Relaxed structures: P-3m1 Ta2C(10-10) on F-43m BAs(100)

6 cells of Ta2C(10-10) on 8 of BAs(100), with [0001] along [001]; the film is strained by +2.7% and −3.1% in the plane and +0.3% along its normal. The learned potential PET-MAD placed the film on the substrate, for up to three pairs of terminations. DFT then relaxed up to 6 Å on each side of the interface, with the rest of the substrate held and the rest of the film rigid, and the same atoms of each slab alone.

The interface (80 As, 80 B, 30 C and 60 Ta atoms), relaxed in r2SCAN+rVV10:
250
Lattice="6.7606 6.7606 0 -6.7606 6.7606 0 0 0 50.4" pbc="T T F"
B 3.373 3.38 6.712
B 3.373 10.141 6.712
B -3.377 6.761 6.941
B 3.384 6.761 6.941
As 0.004 2.063 7.612
As 0.002 4.701 7.613
As 0.004 8.824 7.612
As 0.002 11.462 7.613
As -3.378 5.024 7.794
As 3.382 5.024 7.794
As -3.376 8.499 7.794
As 3.384 8.499 7.794
B -1.571 1.747 8.949
B 1.58 1.749 8.946
B 1.578 5.013 8.948
B -1.571 8.507 8.949
B 1.58 8.509 8.946
B 1.578 11.774 8.948
B -1.573 5.011 8.95
B -1.573 11.772 8.95
As -5.111 6.762 10.079
As -1.649 6.76 10.081
As 1.65 6.762 10.079
As 5.112 6.76 10.081
As -1.71 3.379 10.189
As 1.713 3.381 10.188
As -1.71 10.14 10.189
As 1.713 10.142 10.188
B 0 0 11.318
B 0.001 3.38 11.343
B -3.38 6.76 11.272
B 0 6.761 11.318
B 3.38 6.76 11.272
B 0.001 10.141 11.343
B -3.38 3.38 11.366
B 3.381 3.38 11.366
As 0 1.69 12.515
As -3.38 5.07 12.515
As 0 5.07 12.515
As 3.38 5.07 12.515
As -3.38 8.451 12.515
As 0 8.451 12.515
As 3.38 8.451 12.515
As 0 11.831 12.515
B -1.69 1.69 13.71
B 1.69 1.69 13.71
B -5.07 5.07 13.71
B -1.69 5.07 13.71
B 1.69 5.07 13.71
B 5.07 5.07 13.71
B -1.69 8.451 13.71
B 1.69 8.451 13.71
As -1.69 3.38 14.905
As 1.69 3.38 14.905
As -5.07 6.761 14.905
As -1.69 6.761 14.905
As 1.69 6.761 14.905
As 5.07 6.761 14.905
As -1.69 10.141 14.905
As 1.69 10.141 14.905
B 0 0 16.1
B -3.38 3.38 16.1
B 0 3.38 16.1
B 3.38 3.38 16.1
B -3.38 6.761 16.1
B 0 6.761 16.1
B 3.38 6.761 16.1
B 0 10.141 16.1
As 0 1.69 17.295
As -3.38 5.07 17.295
As 0 5.07 17.295
As 3.38 5.07 17.295
As -3.38 8.451 17.295
As 0 8.451 17.295
As 3.38 8.451 17.295
As 0 11.831 17.295
B -1.69 1.69 18.491
B 1.69 1.69 18.491
B -5.07 5.07 18.491
B -1.69 5.07 18.491
B 1.69 5.07 18.491
B 5.07 5.07 18.491
B -1.69 8.451 18.491
B 1.69 8.451 18.491
As -1.69 3.38 19.686
As 1.69 3.38 19.686
As -5.07 6.761 19.686
As -1.69 6.761 19.686
As 1.69 6.761 19.686
As 5.07 6.761 19.686
As -1.69 10.141 19.686
As 1.69 10.141 19.686
B 0 0 20.881
B -3.38 3.38 20.881
B 0 3.38 20.881
B 3.38 3.38 20.881
B -3.38 6.761 20.881
B 0 6.761 20.881
B 3.38 6.761 20.881
B 0 10.141 20.881
As 0 1.69 22.076
As -3.38 5.07 22.076
As 0 5.07 22.076
As 3.38 5.07 22.076
As -3.38 8.451 22.076
As 0 8.451 22.076
As 3.38 8.451 22.076
As 0 11.831 22.076
B -1.69 1.69 23.271
B 1.69 1.69 23.271
B -5.07 5.07 23.271
B -1.69 5.07 23.271
B 1.69 5.07 23.271
B 5.07 5.07 23.271
B -1.69 8.451 23.271
B 1.69 8.451 23.271
As -1.69 3.38 24.466
As 1.69 3.38 24.466
As -5.07 6.761 24.466
As -1.69 6.761 24.466
As 1.69 6.761 24.466
As 5.07 6.761 24.466
As -1.69 10.141 24.466
As 1.69 10.141 24.466
B 0.01 3.363 25.636
B -0.004 6.775 25.634
B -3.366 6.756 25.674
B 3.379 6.775 25.663
B -3.388 10.123 25.661
B 3.353 10.142 25.675
B 0.007 10.16 25.677
B -0.003 13.512 25.662
As -0.005 1.669 26.847
As 0.044 5.07 26.768
As 3.386 5.067 26.809
As -0.027 8.46 26.849
As -3.368 5.068 26.873
As -3.375 8.434 26.897
As 3.329 8.46 26.897
As 0.027 11.851 26.904
B -1.601 5.046 27.943
B -1.705 1.728 28.042
B 1.706 5.063 27.976
B 5.036 5.073 28.014
B -5.089 8.37 28.061
B 1.583 8.422 28.115
B -1.67 8.508 28.121
B -5.026 5.088 28.175
As 1.702 3.359 29.068
As 4.957 6.771 29.116
As -1.519 6.712 29.15
As -1.516 3.421 29.279
As 1.559 6.647 29.329
As 1.638 10.117 29.305
As -1.601 10.257 29.375
As -5.011 6.801 29.549
B -3.019 5.882 30.349
B 3.24 7.14 30.328
B -3.418 10.025 30.261
B -2.946 4.171 30.47
Ta -0.683 5.718 31.38
Ta -3.082 7.884 31.4
Ta 0.275 11.281 31.366
Ta 2.692 9.13 31.477
Ta 1.556 3.487 31.596
Ta 5.009 6.912 31.599
Ta -1.352 2.947 32.203
Ta 2.076 6.268 32.168
Ta -2.406 10.67 32.187
Ta -5.837 7.36 32.297
Ta -0.262 8.43 32.325
Ta -3.607 5.106 32.387
C 0.607 2.559 33.234
C -1.612 4.87 33.195
C 4.022 5.925 33.171
C -3.874 7.106 33.203
C 1.753 8.187 33.165
C -0.459 10.436 33.183
Ta 0.344 4.574 34.09
Ta -1.876 6.833 34.08
Ta 3.743 7.953 34.099
Ta -4.14 9.071 34.091
Ta 1.487 10.172 34.073
Ta -0.734 12.421 34.082
Ta 3.154 5.082 34.921
Ta -0.252 1.711 34.955
Ta -2.487 3.97 34.967
Ta -4.742 6.225 34.985
Ta 0.92 7.338 34.969
Ta -1.35 9.609 34.961
C -0.503 3.69 35.874
C -2.748 5.948 35.874
C 2.883 7.061 35.872
C -5.02 8.204 35.883
C 0.63 9.32 35.876
C -1.634 11.58 35.867
Ta 1.484 3.415 36.766
Ta -0.77 5.668 36.766
Ta 4.864 6.795 36.766
Ta -3.023 7.922 36.766
Ta 2.611 9.048 36.766
Ta 0.357 11.302 36.766
Ta -1.372 2.839 37.661
Ta -3.626 5.092 37.661
Ta 2.008 6.219 37.661
Ta -5.879 7.346 37.661
Ta -0.246 8.472 37.661
Ta -2.499 10.726 37.661
C 0.617 2.563 38.56
C -1.637 4.817 38.56
C 3.997 5.944 38.56
C -3.89 7.07 38.56
C 1.744 8.197 38.56
C -0.51 10.451 38.56
Ta 0.35 4.547 39.465
Ta -1.903 6.801 39.465
Ta 3.731 7.927 39.465
Ta -4.157 9.054 39.465
Ta 1.477 10.181 39.465
Ta -0.776 12.434 39.465
Ta -0.248 1.698 40.321
Ta -2.502 3.952 40.321
Ta 3.132 5.078 40.321
Ta -4.755 6.205 40.321
Ta 0.878 7.332 40.321
Ta -1.375 9.585 40.321
C -0.519 3.679 41.277
C -2.772 5.932 41.277
C 2.862 7.059 41.277
C -5.026 8.186 41.277
C 0.608 9.313 41.277
C -1.645 11.566 41.277
Ta 1.452 3.394 42.18
Ta -0.801 5.647 42.18
Ta 4.832 6.774 42.18
Ta -3.055 7.901 42.18
Ta 2.579 9.027 42.18
Ta 0.325 11.281 42.18
Ta -1.333 2.865 43.08
Ta -3.587 5.119 43.08
Ta 2.047 6.246 43.08
Ta -5.84 7.372 43.08
Ta -0.207 8.499 43.08
Ta -2.46 10.752 43.08
C 0.534 2.476 43.767
C -1.72 4.729 43.767
C 3.914 5.856 43.767
C -3.974 6.983 43.767
C 1.66 8.11 43.767
C -0.593 10.363 43.767

The strained slab of P-3m1 Ta2C(10-10) alone (30 C and 60 Ta atoms), relaxed in r2SCAN+rVV10:
90
Lattice="6.7606 6.7606 0 -6.7606 6.7606 0 0 0 25.6" pbc="T T F"
Ta 1.439 3.404 6.669
Ta -0.814 5.657 6.67
Ta 4.819 6.785 6.669
Ta -3.068 7.912 6.67
Ta 2.566 9.038 6.669
Ta 0.312 11.292 6.67
Ta -1.451 2.768 7.468
Ta -3.705 5.022 7.468
Ta 1.929 6.148 7.468
Ta -5.958 7.275 7.468
Ta -0.324 8.402 7.468
Ta -2.578 10.656 7.468
C 0.55 2.516 8.348
C -1.704 4.769 8.348
C 3.93 5.896 8.348
C -3.957 7.023 8.348
C 1.677 8.149 8.348
C -0.577 10.403 8.348
Ta 0.288 4.508 9.252
Ta -1.965 6.761 9.252
Ta 3.669 7.888 9.252
Ta -4.219 9.015 9.252
Ta 1.415 10.142 9.252
Ta -0.838 12.395 9.252
Ta -0.3 1.669 10.149
Ta -2.553 3.922 10.148
Ta 3.081 5.05 10.149
Ta -4.807 6.176 10.148
Ta 0.827 7.303 10.148
Ta -1.427 9.556 10.148
C -0.574 3.645 11.053
C -2.827 5.899 11.053
C 2.806 7.026 11.053
C -5.081 8.152 11.053
C 0.553 9.279 11.053
C -1.701 11.533 11.053
Ta 1.411 3.369 11.94
Ta -0.842 5.622 11.94
Ta 4.792 6.749 11.94
Ta -3.096 7.876 11.94
Ta 2.538 9.003 11.94
Ta 0.285 11.256 11.94
Ta -1.445 2.793 12.835
Ta -3.698 5.046 12.835
Ta 1.936 6.173 12.835
Ta -5.952 7.3 12.835
Ta -0.318 8.427 12.835
Ta -2.572 10.68 12.835
C 0.545 2.517 13.735
C -1.709 4.771 13.735
C 3.925 5.898 13.735
C -3.962 7.024 13.735
C 1.671 8.151 13.735
C -0.582 10.405 13.735
Ta 0.278 4.501 14.64
Ta -1.975 6.755 14.64
Ta 3.658 7.881 14.64
Ta -4.229 9.008 14.64
Ta 1.405 10.135 14.64
Ta -0.849 12.389 14.64
Ta -0.321 1.652 15.496
Ta -2.574 3.906 15.496
Ta 3.06 5.033 15.496
Ta -4.828 6.159 15.496
Ta 0.806 7.286 15.496
Ta -1.448 9.54 15.496
C -0.591 3.633 16.451
C -2.845 5.887 16.451
C 2.789 7.013 16.451
C -5.098 8.14 16.451
C 0.536 9.267 16.451
C -1.718 11.52 16.451
Ta 1.38 3.348 17.355
Ta -0.874 5.601 17.355
Ta 4.76 6.728 17.355
Ta -3.127 7.855 17.355
Ta 2.506 8.982 17.355
Ta 0.253 11.235 17.355
Ta -1.406 2.819 18.254
Ta -3.659 5.073 18.254
Ta 1.975 6.2 18.254
Ta -5.913 7.327 18.254
Ta -0.279 8.453 18.254
Ta -2.533 10.707 18.254
C 0.461 2.43 18.942
C -1.792 4.683 18.942
C 3.841 5.81 18.942
C -4.046 6.937 18.942
C 1.588 8.064 18.942
C -0.666 10.317 18.942

The interface (80 As, 80 B, 30 C and 60 Ta atoms), relaxed in r2SCAN+rVV10:
250
Lattice="6.7606 6.7606 0 -6.7606 6.7606 0 0 0 51.2" pbc="T T F"
As -3.383 4.646 6.757
As 3.378 4.646 6.757
As -3.382 8.892 6.756
As 3.379 8.892 6.756
B -4.37 5.006 8.5
B -2.394 5.01 8.502
B 2.39 5.006 8.5
B 4.367 5.01 8.502
B -4.374 8.517 8.494
B -2.389 8.52 8.497
B 2.387 8.517 8.494
B 4.371 8.52 8.497
As -4.964 6.762 9.377
As -1.793 6.765 9.375
As 1.796 6.762 9.377
As 4.967 6.765 9.375
As -1.741 3.385 9.511
As 1.741 3.38 9.513
As -1.741 10.146 9.511
As 1.741 10.141 9.513
B 0 0.001 10.52
B 0 6.762 10.52
B 0 3.382 10.633
B 0 10.142 10.633
B -3.379 3.38 10.814
B 3.381 3.38 10.814
B -3.379 6.762 10.752
B 3.382 6.762 10.752
As 0.001 1.676 11.817
As 0.001 5.089 11.817
As 0.001 8.436 11.817
As 0.001 11.85 11.817
As -3.38 5.082 11.923
As 3.381 5.082 11.923
As -3.38 8.44 11.922
As 3.381 8.44 11.922
B -1.69 1.69 13.06
B 1.69 1.69 13.06
B -5.07 5.07 13.06
B -1.69 5.07 13.06
B 1.69 5.07 13.06
B 5.07 5.07 13.06
B -1.69 8.451 13.06
B 1.69 8.451 13.06
As -1.69 3.38 14.256
As 1.69 3.38 14.256
As -5.07 6.761 14.256
As -1.69 6.761 14.256
As 1.69 6.761 14.256
As 5.07 6.761 14.256
As -1.69 10.141 14.256
As 1.69 10.141 14.256
B 0 0 15.451
B -3.38 3.38 15.451
B 0 3.38 15.451
B 3.38 3.38 15.451
B -3.38 6.761 15.451
B 0 6.761 15.451
B 3.38 6.761 15.451
B 0 10.141 15.451
As 0 1.69 16.646
As -3.38 5.07 16.646
As 0 5.07 16.646
As 3.38 5.07 16.646
As -3.38 8.451 16.646
As 0 8.451 16.646
As 3.38 8.451 16.646
As 0 11.831 16.646
B -1.69 1.69 17.841
B 1.69 1.69 17.841
B -5.07 5.07 17.841
B -1.69 5.07 17.841
B 1.69 5.07 17.841
B 5.07 5.07 17.841
B -1.69 8.451 17.841
B 1.69 8.451 17.841
As -1.69 3.38 19.036
As 1.69 3.38 19.036
As -5.07 6.761 19.036
As -1.69 6.761 19.036
As 1.69 6.761 19.036
As 5.07 6.761 19.036
As -1.69 10.141 19.036
As 1.69 10.141 19.036
B 0 0 20.231
B -3.38 3.38 20.231
B 0 3.38 20.231
B 3.38 3.38 20.231
B -3.38 6.761 20.231
B 0 6.761 20.231
B 3.38 6.761 20.231
B 0 10.141 20.231
As 0 1.69 21.426
As -3.38 5.07 21.426
As 0 5.07 21.426
As 3.38 5.07 21.426
As -3.38 8.451 21.426
As 0 8.451 21.426
As 3.38 8.451 21.426
As 0 11.831 21.426
B -1.69 1.69 22.621
B 1.69 1.69 22.621
B -5.07 5.07 22.621
B -1.69 5.07 22.621
B 1.69 5.07 22.621
B 5.07 5.07 22.621
B -1.69 8.451 22.621
B 1.69 8.451 22.621
As -1.69 3.38 23.817
As 1.69 3.38 23.817
As -5.07 6.761 23.817
As -1.69 6.761 23.817
As 1.69 6.761 23.817
As 5.07 6.761 23.817
As -1.69 10.141 23.817
As 1.69 10.141 23.817
B 0 0 25.012
B -3.38 3.38 25.012
B 0 3.38 25.012
B 3.38 3.38 25.012
B -3.38 6.761 25.012
B 0 6.761 25.012
B 3.38 6.761 25.012
B 0 10.141 25.012
As 0.01 1.703 26.208
As 0.004 5.039 26.166
As -3.382 5.064 26.166
As 3.374 5.056 26.188
As 0.009 8.47 26.194
As -0.017 11.829 26.171
As -3.363 8.464 26.292
As 3.38 8.476 26.274
B -1.69 5.025 27.315
B 1.682 5.035 27.346
B -5.081 5.109 27.304
B 5.053 5.062 27.356
B -1.63 1.715 27.45
B 1.642 1.71 27.469
B -1.581 8.473 27.478
B 1.614 8.486 27.454
As -1.567 6.65 28.519
As 1.565 6.7 28.536
As 5.106 6.734 28.544
As -5.141 6.707 28.574
As 1.629 10.308 28.617
As -1.616 3.446 28.67
As 1.661 3.42 28.678
As -1.558 10.245 28.71
B -3.342 6.631 29.5
B 3.32 6.775 29.504
B -3.436 3.437 29.716
B -3.329 10.142 29.745
B -0.049 12.956 29.741
B 0.035 4.179 29.873
B -0.008 6.083 29.901
B 0.083 11.152 30.039
As -2.977 8.178 30.671
As 2.951 8.402 30.732
As 3.308 5.197 30.79
As -2.951 5.156 30.875
Ta 1.87 10.673 31.899
Ta 0.97 5.256 31.971
Ta 0.076 12.98 32.022
Ta -0.908 7.377 32.114
Ta 4.858 8.483 32.334
Ta -3.295 9.893 32.328
Ta 0.689 2.315 32.973
Ta -1.646 4.543 33.029
Ta -3.948 6.824 32.966
Ta 1.745 7.939 33.047
Ta -0.575 10.162 33.082
Ta 4.01 5.723 33.187
C 0.354 4.314 33.835
C -1.935 6.561 33.838
C 3.74 7.709 33.942
C -4.152 8.803 33.926
C 1.445 9.909 33.877
C -0.76 12.175 33.894
Ta 2.291 4.085 34.797
Ta 0.063 6.29 34.786
Ta 5.766 7.402 34.837
Ta -2.177 8.527 34.8
Ta 3.438 9.704 34.77
Ta 1.211 11.902 34.752
Ta -0.52 3.446 35.662
Ta -2.763 5.7 35.676
Ta 2.872 6.848 35.727
Ta -5.016 7.959 35.687
Ta 0.609 9.082 35.699
Ta -1.64 11.323 35.719
C 1.465 3.171 36.593
C -0.784 5.426 36.582
C 4.856 6.555 36.607
C -3.036 7.677 36.591
C 2.603 8.826 36.589
C 0.355 11.065 36.588
Ta 1.206 5.152 37.484
Ta -1.048 7.406 37.484
Ta 4.586 8.533 37.484
Ta -3.301 9.66 37.484
Ta 2.333 10.786 37.484
Ta 0.079 13.04 37.484
Ta 0.603 2.323 38.38
Ta -1.65 4.577 38.38
Ta 3.983 5.703 38.38
Ta -3.904 6.83 38.38
Ta 1.73 7.957 38.38
Ta -0.524 10.21 38.38
C 0.339 4.301 39.279
C -1.915 6.555 39.279
C 3.719 7.681 39.279
C -4.168 8.808 39.279
C 1.466 9.935 39.279
C -0.788 12.188 39.279
Ta 2.326 4.031 40.184
Ta 0.072 6.285 40.184
Ta 5.706 7.412 40.184
Ta -2.181 8.538 40.184
Ta 3.453 9.665 40.184
Ta 1.199 11.919 40.184
Ta -0.526 3.436 41.04
Ta -2.78 5.69 41.04
Ta 2.854 6.816 41.04
Ta -5.033 7.943 41.04
Ta 0.6 9.07 41.04
Ta -1.653 11.323 41.04
C 1.457 3.163 41.996
C -0.797 5.417 41.996
C 4.837 6.543 41.996
C -3.05 7.67 41.996
C 2.584 8.797 41.996
C 0.33 11.051 41.996
Ta 1.174 5.131 42.899
Ta -1.079 7.385 42.899
Ta 4.554 8.512 42.899
Ta -3.333 9.639 42.899
Ta 2.301 10.765 42.899
Ta 0.047 13.019 42.899
Ta 0.642 2.35 43.798
Ta -1.611 4.603 43.798
Ta 4.022 5.73 43.798
Ta -3.865 6.857 43.798
Ta 1.769 7.983 43.798
Ta -0.485 10.237 43.798
C 0.255 4.214 44.486
C -1.998 6.467 44.486
C 3.636 7.594 44.486
C -4.252 8.721 44.486
C 1.382 9.847 44.486
C -0.871 12.101 44.486

The interface (80 As, 80 B, 30 C and 60 Ta atoms), relaxed in r2SCAN+rVV10:
250
Lattice="6.7606 6.7606 0 -6.7606 6.7606 0 0 0 51.2" pbc="T T F"
As -3.383 4.646 6.727
As 3.378 4.646 6.727
As -3.382 8.892 6.727
As 3.379 8.892 6.727
B -4.37 5.006 8.47
B -2.394 5.01 8.472
B 2.39 5.006 8.47
B 4.367 5.01 8.472
B -4.374 8.517 8.464
B -2.389 8.52 8.467
B 2.387 8.517 8.464
B 4.371 8.52 8.467
As -4.964 6.762 9.348
As -1.793 6.765 9.345
As 1.796 6.762 9.348
As 4.967 6.765 9.345
As -1.741 3.385 9.481
As 1.741 3.38 9.483
As -1.741 10.146 9.481
As 1.741 10.141 9.483
B 0 0.001 10.491
B 0 6.762 10.491
B 0 3.382 10.603
B 0 10.142 10.603
B -3.379 6.762 10.722
B 3.382 6.762 10.722
B -3.379 3.38 10.784
B 3.381 3.38 10.784
As 0.001 1.676 11.787
As 0.001 5.089 11.787
As 0.001 8.436 11.787
As 0.001 11.85 11.787
As -3.38 5.082 11.893
As 3.381 5.082 11.893
As -3.38 8.44 11.893
As 3.381 8.44 11.893
B -1.69 1.69 13.031
B 1.69 1.69 13.031
B -5.07 5.07 13.031
B -1.69 5.07 13.031
B 1.69 5.07 13.031
B 5.07 5.07 13.031
B -1.69 8.451 13.031
B 1.69 8.451 13.031
As -1.69 3.38 14.226
As 1.69 3.38 14.226
As -5.07 6.761 14.226
As -1.69 6.761 14.226
As 1.69 6.761 14.226
As 5.07 6.761 14.226
As -1.69 10.141 14.226
As 1.69 10.141 14.226
B 0 0 15.421
B -3.38 3.38 15.421
B 0 3.38 15.421
B 3.38 3.38 15.421
B -3.38 6.761 15.421
B 0 6.761 15.421
B 3.38 6.761 15.421
B 0 10.141 15.421
As 0 1.69 16.616
As -3.38 5.07 16.616
As 0 5.07 16.616
As 3.38 5.07 16.616
As -3.38 8.451 16.616
As 0 8.451 16.616
As 3.38 8.451 16.616
As 0 11.831 16.616
B -1.69 1.69 17.811
B 1.69 1.69 17.811
B -5.07 5.07 17.811
B -1.69 5.07 17.811
B 1.69 5.07 17.811
B 5.07 5.07 17.811
B -1.69 8.451 17.811
B 1.69 8.451 17.811
As -1.69 3.38 19.006
As 1.69 3.38 19.006
As -5.07 6.761 19.006
As -1.69 6.761 19.006
As 1.69 6.761 19.006
As 5.07 6.761 19.006
As -1.69 10.141 19.006
As 1.69 10.141 19.006
B 0 0 20.201
B -3.38 3.38 20.201
B 0 3.38 20.201
B 3.38 3.38 20.201
B -3.38 6.761 20.201
B 0 6.761 20.201
B 3.38 6.761 20.201
B 0 10.141 20.201
As 0 1.69 21.397
As -3.38 5.07 21.397
As 0 5.07 21.397
As 3.38 5.07 21.397
As -3.38 8.451 21.397
As 0 8.451 21.397
As 3.38 8.451 21.397
As 0 11.831 21.397
B -1.69 1.69 22.592
B 1.69 1.69 22.592
B -5.07 5.07 22.592
B -1.69 5.07 22.592
B 1.69 5.07 22.592
B 5.07 5.07 22.592
B -1.69 8.451 22.592
B 1.69 8.451 22.592
As -1.69 3.38 23.787
As 1.69 3.38 23.787
As -5.07 6.761 23.787
As -1.69 6.761 23.787
As 1.69 6.761 23.787
As 5.07 6.761 23.787
As -1.69 10.141 23.787
As 1.69 10.141 23.787
B 0 0 24.982
B -3.38 3.38 24.982
B 0 3.38 24.982
B 3.38 3.38 24.982
B -3.38 6.761 24.982
B 0 6.761 24.982
B 3.38 6.761 24.982
B 0 10.141 24.982
As -0.02 1.709 26.14
As -0.002 8.44 26.132
As 3.396 8.449 26.14
As -3.384 8.452 26.119
As -3.378 5.082 26.248
As 0.016 5.067 26.198
As 0.004 11.832 26.184
As 3.386 5.075 26.255
B 1.688 1.742 27.245
B -1.701 1.702 27.342
B -1.707 8.406 27.278
B 1.71 8.416 27.266
B -1.629 5.071 27.437
B -1.622 11.841 27.443
B 1.631 11.858 27.446
B 1.656 5.073 27.477
As -5.141 6.963 28.543
As -1.66 10.038 28.529
As 1.63 3.282 28.595
As -1.664 3.357 28.614
As -1.61 6.806 28.598
As 5.201 6.848 28.618
As 1.668 6.862 28.599
As 1.643 10.03 28.551
B -0.015 9.193 29.447
B -3.375 6.833 29.615
B 3.446 6.864 29.633
B -0.003 2.695 29.728
B -3.355 9.982 29.662
B 0.035 7.509 29.792
B 3.351 10.103 29.753
B 0.052 0.819 29.937
As -4.171 5.161 30.423
As 3.347 5.054 30.516
As -3.101 8.283 31.034
As 3.647 8.415 31.044
Ta -0.73 2.258 31.831
Ta -5.616 6.635 32.163
Ta -0.352 8.034 32.189
Ta -2.404 10.354 32.273
Ta -3.229 4.166 32.435
Ta 1.765 5.773 32.378
C -1.199 4.129 32.867
C -0.436 10.041 32.9
C 0.915 1.837 33.014
C -3.633 6.265 33.048
C 1.624 7.722 33.01
C 4.007 5.526 33.102
Ta 3.708 7.476 33.801
Ta -3.894 8.29 33.79
Ta 0.601 3.799 33.943
Ta -1.636 6.055 33.863
Ta 1.442 9.642 33.887
Ta -0.73 11.941 33.943
Ta -0.043 1.054 34.824
Ta -2.261 3.303 34.896
Ta 3.223 4.551 34.87
Ta -4.543 5.546 34.874
Ta 0.964 6.8 34.917
Ta -1.281 9.063 34.883
C -0.283 3.047 35.742
C -2.548 5.321 35.733
C 2.997 6.555 35.722
C -4.816 7.567 35.714
C 0.725 8.79 35.742
C -1.513 11.05 35.737
Ta 1.69 2.793 36.622
Ta -0.573 5.053 36.626
Ta 4.981 6.266 36.622
Ta -2.836 7.312 36.605
Ta 2.737 8.515 36.609
Ta 0.483 10.757 36.633
Ta -1.199 2.258 37.542
Ta -3.453 4.512 37.542
Ta 2.181 5.638 37.542
Ta -5.706 6.765 37.542
Ta -0.072 7.892 37.542
Ta -2.326 10.145 37.542
C 0.79 1.983 38.442
C -1.463 4.236 38.442
C 4.171 5.363 38.442
C -3.717 6.49 38.442
C 1.917 7.617 38.442
C -0.337 9.87 38.442
Ta 0.53 3.961 39.342
Ta -1.723 6.214 39.342
Ta 3.911 7.341 39.342
Ta -3.977 8.468 39.342
Ta 1.657 9.595 39.342
Ta -0.596 11.848 39.342
Ta -0.061 1.126 40.267
Ta -2.314 3.379 40.267
Ta 3.319 4.506 40.267
Ta -4.568 5.633 40.267
Ta 1.066 6.76 40.267
Ta -1.188 9.013 40.267
C -0.334 3.102 41.156
C -2.587 5.356 41.156
C 3.047 6.482 41.156
C -4.841 7.609 41.156
C 0.793 8.736 41.156
C -1.46 10.989 41.156
Ta 1.679 2.86 41.983
Ta -0.574 5.113 41.983
Ta 5.06 6.24 41.983
Ta -2.828 7.367 41.983
Ta 2.806 8.493 41.983
Ta 0.553 10.747 41.983
Ta -1.138 2.295 43
Ta -3.391 4.549 43
Ta 2.242 5.676 43
Ta -5.645 6.802 43
Ta -0.011 7.929 43
Ta -2.265 10.183 43
C 0.845 2.022 43.915
C -1.409 4.276 43.915
C 4.225 5.403 43.915
C -3.662 6.529 43.915
C 1.972 7.656 43.915
C -0.282 9.91 43.915
Ta 0.553 3.983 44.526
Ta -1.701 6.237 44.526
Ta 3.933 7.363 44.526
Ta -3.954 8.49 44.526
Ta 1.68 9.617 44.526
Ta -0.574 11.87 44.526

The strained slab of P-3m1 Ta2C(10-10) alone (30 C and 60 Ta atoms), relaxed in r2SCAN+rVV10:
90
Lattice="6.7606 6.7606 0 -6.7606 6.7606 0 0 0 25.6" pbc="T T F"
Ta -1.167 2.352 6.713
Ta -3.421 4.605 6.713
Ta 2.22 5.725 6.713
Ta -5.674 6.859 6.713
Ta -0.034 7.979 6.713
Ta -2.287 10.233 6.713
C 0.825 2.089 7.318
C -1.429 4.342 7.318
C 4.211 5.463 7.318
C -3.683 6.596 7.318
C 1.957 7.716 7.318
C -0.296 9.97 7.318
Ta 0.536 4.053 8.253
Ta -1.717 6.306 8.253
Ta 3.922 7.428 8.253
Ta -3.971 8.56 8.253
Ta 1.668 9.681 8.253
Ta -0.585 11.935 8.254
Ta -0.033 1.228 9.236
Ta -2.287 3.482 9.236
Ta 3.349 4.606 9.236
Ta -4.541 5.735 9.236
Ta 1.095 6.86 9.236
Ta -1.158 9.113 9.236
C -0.28 3.233 10.1
C -2.533 5.487 10.1
C 3.102 6.612 10.1
C -4.787 7.74 10.1
C 0.849 8.865 10.1
C -1.405 11.119 10.1
Ta 1.706 2.963 10.982
Ta -0.547 5.216 10.982
Ta 5.088 6.342 10.982
Ta -2.801 7.47 10.982
Ta 2.835 8.595 10.982
Ta 0.581 10.849 10.982
Ta -1.145 2.373 11.897
Ta -3.398 4.626 11.897
Ta 2.236 5.753 11.897
Ta -5.652 6.88 11.897
Ta -0.018 8.007 11.897
Ta -2.271 10.26 11.897
C 0.845 2.097 12.797
C -1.409 4.351 12.797
C 4.225 5.478 12.797
C -3.662 6.604 12.797
C 1.972 7.731 12.797
C -0.282 9.985 12.797
Ta 0.585 4.075 13.697
Ta -1.669 6.329 13.697
Ta 3.965 7.456 13.697
Ta -3.922 8.582 13.697
Ta 1.712 9.709 13.697
Ta -0.542 11.963 13.697
Ta -0.006 1.241 14.622
Ta -2.26 3.494 14.622
Ta 3.374 4.621 14.622
Ta -4.513 5.748 14.622
Ta 1.12 6.874 14.622
Ta -1.133 9.128 14.622
C -0.279 3.217 15.511
C -2.533 5.47 15.511
C 3.101 6.597 15.511
C -4.786 7.724 15.511
C 0.848 8.851 15.511
C -1.406 11.104 15.511
Ta 1.734 2.974 16.338
Ta -0.52 5.228 16.338
Ta 5.114 6.355 16.338
Ta -2.773 7.481 16.338
Ta 2.861 8.608 16.338
Ta 0.607 10.862 16.338
Ta -1.083 2.41 17.355
Ta -3.337 4.663 17.355
Ta 2.297 5.79 17.355
Ta -5.59 6.917 17.355
Ta 0.043 8.044 17.355
Ta -2.21 10.297 17.355
C 0.899 2.137 18.27
C -1.354 4.391 18.27
C 4.28 5.517 18.27
C -3.608 6.644 18.27
C 2.026 7.771 18.27
C -0.227 10.024 18.27
Ta 0.607 4.098 18.881
Ta -1.646 6.351 18.881
Ta 3.988 7.478 18.881
Ta -3.9 8.605 18.881
Ta 1.734 9.732 18.881
Ta -0.519 11.985 18.881
